Relaxed structures from a DFT study of the reaction H* + H* → H2(g) (recombinative desorption) at neighbouring atoms of two dimers in one row (Si-H and Si-H) on H-covered Si(001)-2×1, with one Ga atom just under the site

They can include metastable forms and reference structures, such as a clean host or a free molecule. Learned potentials proposed many of the starting structures, and made any amorphous part.

A slab (GaH50Si111, net moment 1 μB), relaxed in r2SCAN+rVV10 with the first 64 atoms held:
162
Lattice="15.3748 0 0 0 15.3748 0 0 0 25" pbc="T T F"
H 1.922 0.789 6
H 5.766 0.789 6
H 9.609 0.789 6
H 13.453 0.789 6
H 1.922 3.055 6
H 5.766 3.055 6
H 9.609 3.055 6
H 13.453 3.055 6
H 1.922 4.633 6
H 5.766 4.633 6
H 9.609 4.633 6
H 13.453 4.633 6
H 1.922 6.899 6
H 5.766 6.899 6
H 9.609 6.899 6
H 13.453 6.899 6
H 1.922 8.476 6
H 5.766 8.476 6
H 9.609 8.476 6
H 13.453 8.476 6
H 1.922 10.742 6
H 5.766 10.742 6
H 9.609 10.742 6
H 13.453 10.742 6
H 1.922 12.32 6
H 5.766 12.32 6
H 9.609 12.32 6
H 13.453 12.32 6
H 1.922 14.586 6
H 5.766 14.586 6
H 9.609 14.586 6
H 13.453 14.586 6
Si 1.922 1.922 6.968
Si 5.766 1.922 6.968
Si 9.609 1.922 6.968
Si 13.453 1.922 6.968
Si 1.922 5.766 6.968
Si 5.766 5.766 6.968
Si 9.609 5.766 6.968
Si 13.453 5.766 6.968
Si 1.922 9.609 6.968
Si 5.766 9.609 6.968
Si 9.609 9.609 6.968
Si 13.453 9.609 6.968
Si 1.922 13.453 6.968
Si 5.766 13.453 6.968
Si 9.609 13.453 6.968
Si 13.453 13.453 6.968
Si 0 1.922 8.327
Si 3.844 1.922 8.327
Si 7.687 1.922 8.327
Si 11.531 1.922 8.327
Si 0 5.766 8.327
Si 3.844 5.766 8.327
Si 7.687 5.766 8.327
Si 11.531 5.766 8.327
Si 0 9.609 8.327
Si 3.844 9.609 8.327
Si 7.687 9.609 8.327
Si 11.531 9.609 8.327
Si 0 13.453 8.327
Si 3.844 13.453 8.327
Si 7.687 13.453 8.327
Si 11.531 13.453 8.327
Si 3.879 0.002 9.687
Si 7.655 0.003 9.687
Si 11.563 0.001 9.683
Si 15.344 0 9.683
Si 3.872 3.841 9.682
Si 7.654 3.847 9.693
Si 11.563 3.841 9.679
Si 15.339 3.843 9.682
Si 3.874 7.689 9.683
Si 7.655 7.685 9.692
Si 11.565 7.69 9.679
Si 15.34 7.688 9.683
Si 3.879 11.529 9.687
Si 7.656 11.529 9.687
Si 11.563 11.53 9.683
Si 15.345 11.531 9.683
Si 1.923 0 10.96
Si 9.609 0.01 10.962
Si 1.916 3.843 10.955
Si 9.617 3.866 10.958
Si 1.918 7.686 10.956
Si 9.62 7.671 10.956
Si 1.924 11.529 10.96
Si 9.61 11.524 10.962
Si 5.77 0.008 11.133
Si 13.454 -0.001 11.122
Si 13.45 3.846 11.122
Si 5.754 3.859 11.123
Si 5.756 7.669 11.125
Si 13.451 7.684 11.123
Si 5.771 11.521 11.133
Si 13.454 11.533 11.122
Si 1.923 1.923 12.275
Si 9.615 1.944 12.273
Si 1.889 5.764 12.27
Si 9.599 5.772 12.295
Si 1.925 9.606 12.275
Si 9.618 9.592 12.273
Si 1.923 13.452 12.274
Si 9.611 13.454 12.268
Si 5.768 1.941 12.541
Si 13.457 1.921 12.522
Si 13.447 5.764 12.532
Si 5.768 9.588 12.541
Si 13.46 9.61 12.521
Si 5.762 13.451 12.532
Si 13.456 13.453 12.526
Si 5.727 5.764 12.552
Si 3.694 5.763 13.747
Si 0.109 1.92 13.766
Si 3.732 1.928 13.775
Si 11.432 1.929 13.764
Si 7.81 1.952 13.77
Ga 7.748 5.75 13.814
Si 0.092 5.764 13.767
Si 11.424 5.766 13.759
Si 0.11 9.608 13.765
Si 3.733 9.601 13.776
Si 7.812 9.571 13.77
Si 11.436 9.607 13.765
Si 7.799 13.448 13.757
Si 0.111 13.452 13.769
Si 3.732 13.452 13.773
Si 11.423 13.456 13.762
Si 0.716 0 14.988
Si 3.125 0.002 14.99
Si 8.418 0.005 14.991
Si 10.82 0.006 14.988
Si 0.703 3.843 14.988
Si 10.862 3.844 15.021
Si 3.109 3.851 14.988
Si 0.703 7.685 14.988
Si 3.109 7.677 14.988
Si 10.877 7.688 15.02
Si 0.717 11.529 14.988
Si 3.125 11.527 14.99
Si 8.422 11.518 14.992
Si 10.825 11.53 14.989
Si 8.473 3.807 15.124
Si 8.491 7.717 15.107
H 3.658 -0.001 16.385
H 7.876 0 16.382
H 11.357 0.003 16.381
H 0.161 3.837 16.379
H 11.476 3.841 16.382
H 3.648 3.861 16.38
H 0.161 7.691 16.379
H 3.648 7.668 16.38
H 11.487 7.691 16.382
H 0.18 11.529 16.381
H 3.658 11.532 16.385
H 7.878 11.525 16.382
H 11.368 11.541 16.379
H 0.18 15.373 16.381
H 8.009 3.631 16.532
H 8 7.836 16.513
H 9.765 10.048 18.147
H 9.815 9.315 18.254

A slab (GaH48Si111, net moment 1 μB), relaxed in r2SCAN+rVV10 with the first 64 atoms held:
160
Lattice="15.3748 0 0 0 15.3748 0 0 0 25" pbc="T T F"
H 1.922 0.789 6
H 5.766 0.789 6
H 9.609 0.789 6
H 13.453 0.789 6
H 1.922 3.055 6
H 5.766 3.055 6
H 9.609 3.055 6
H 13.453 3.055 6
H 1.922 4.633 6
H 5.766 4.633 6
H 9.609 4.633 6
H 13.453 4.633 6
H 1.922 6.899 6
H 5.766 6.899 6
H 9.609 6.899 6
H 13.453 6.899 6
H 1.922 8.476 6
H 5.766 8.476 6
H 9.609 8.476 6
H 13.453 8.476 6
H 1.922 10.742 6
H 5.766 10.742 6
H 9.609 10.742 6
H 13.453 10.742 6
H 1.922 12.32 6
H 5.766 12.32 6
H 9.609 12.32 6
H 13.453 12.32 6
H 1.922 14.586 6
H 5.766 14.586 6
H 9.609 14.586 6
H 13.453 14.586 6
Si 1.922 1.922 6.968
Si 5.766 1.922 6.968
Si 9.609 1.922 6.968
Si 13.453 1.922 6.968
Si 1.922 5.766 6.968
Si 5.766 5.766 6.968
Si 9.609 5.766 6.968
Si 13.453 5.766 6.968
Si 1.922 9.609 6.968
Si 5.766 9.609 6.968
Si 9.609 9.609 6.968
Si 13.453 9.609 6.968
Si 1.922 13.453 6.968
Si 5.766 13.453 6.968
Si 9.609 13.453 6.968
Si 13.453 13.453 6.968
Si 0 1.922 8.327
Si 3.844 1.922 8.327
Si 7.687 1.922 8.327
Si 11.531 1.922 8.327
Si 0 5.766 8.327
Si 3.844 5.766 8.327
Si 7.687 5.766 8.327
Si 11.531 5.766 8.327
Si 0 9.609 8.327
Si 3.844 9.609 8.327
Si 7.687 9.609 8.327
Si 11.531 9.609 8.327
Si 0 13.453 8.327
Si 3.844 13.453 8.327
Si 7.687 13.453 8.327
Si 11.531 13.453 8.327
Si 3.884 -0.001 9.686
Si 7.658 0 9.686
Si 11.569 -0.001 9.681
Si 15.35 -0.001 9.68
Si 3.861 3.836 9.677
Si 15.329 3.84 9.679
Si 7.642 3.85 9.699
Si 11.524 3.858 9.715
Si 3.877 7.686 9.679
Si 7.659 7.684 9.691
Si 11.575 7.685 9.677
Si 15.345 7.687 9.679
Si 3.88 11.53 9.679
Si 7.659 11.531 9.681
Si 11.577 11.533 9.675
Si 15.353 11.532 9.679
Si 9.623 11.563 10.941
Si 9.615 0.024 10.956
Si 1.907 3.835 10.952
Si 9.561 3.911 11.037
Si 1.922 7.683 10.953
Si 9.629 7.701 10.954
Si 1.93 11.528 10.957
Si 1.928 15.372 10.957
Si 5.737 3.827 11.119
Si 13.443 3.835 11.121
Si 5.759 7.662 11.121
Si 13.462 7.677 11.121
Si 5.767 11.523 11.118
Si 13.468 11.533 11.114
Si 5.773 15.371 11.134
Si 13.462 15.369 11.116
Si 9.664 9.638 12.238
Si 1.926 1.917 12.274
Si 9.609 1.937 12.288
Si 1.887 5.758 12.262
Si 1.937 9.603 12.27
Si 1.931 13.449 12.273
Si 9.623 13.467 12.271
Si 9.605 5.875 12.394
Si 5.779 1.914 12.544
Si 13.462 1.908 12.518
Si 5.698 5.738 12.51
Si 13.467 5.75 12.523
Si 5.759 9.591 12.503
Si 13.49 9.609 12.503
Si 5.769 13.438 12.524
Si 13.468 13.449 12.519
Si 3.688 5.75 13.739
Si 7.809 9.577 13.699
Si 11.476 9.615 13.74
Si 7.816 1.844 13.795
Si 0.111 1.912 13.764
Si 3.738 1.916 13.77
Si 11.44 1.903 13.761
Si 11.478 5.739 13.797
Si 0.101 5.757 13.77
Si 0.127 9.605 13.761
Si 3.745 9.597 13.77
Si 0.119 13.447 13.765
Si 3.741 13.446 13.769
Si 7.8 13.395 13.761
Si 11.441 13.449 13.758
Ga 7.581 5.553 13.952
Si 8.557 7.556 14.588
Si 8.462 11.467 14.917
Si 0.708 3.833 14.987
Si 3.114 3.838 14.983
Si 10.866 3.805 15.011
Si 0.716 7.681 14.983
Si 3.124 7.67 14.977
Si 10.906 7.692 14.965
Si 0.728 11.525 14.984
Si 3.136 11.523 14.986
Si 10.855 11.517 14.971
Si 8.418 15.295 14.992
Si 0.722 15.368 14.986
Si 3.13 15.368 14.988
Si 10.826 15.357 14.987
Si 8.471 3.681 15.096
H 0.167 3.83 16.379
H 11.458 3.798 16.382
H 3.657 3.858 16.374
H 0.179 7.691 16.376
H 3.663 7.657 16.369
H 11.274 7.759 16.409
H 0.19 11.522 16.377
H 3.67 11.524 16.38
H 11.378 11.516 16.368
H 7.887 15.311 16.387
H 0.184 15.365 16.379
H 3.663 15.368 16.382
H 11.369 15.358 16.377
H 8.015 3.575 16.514
H 8.285 9.294 17.391
H 8.396 8.596 17.627
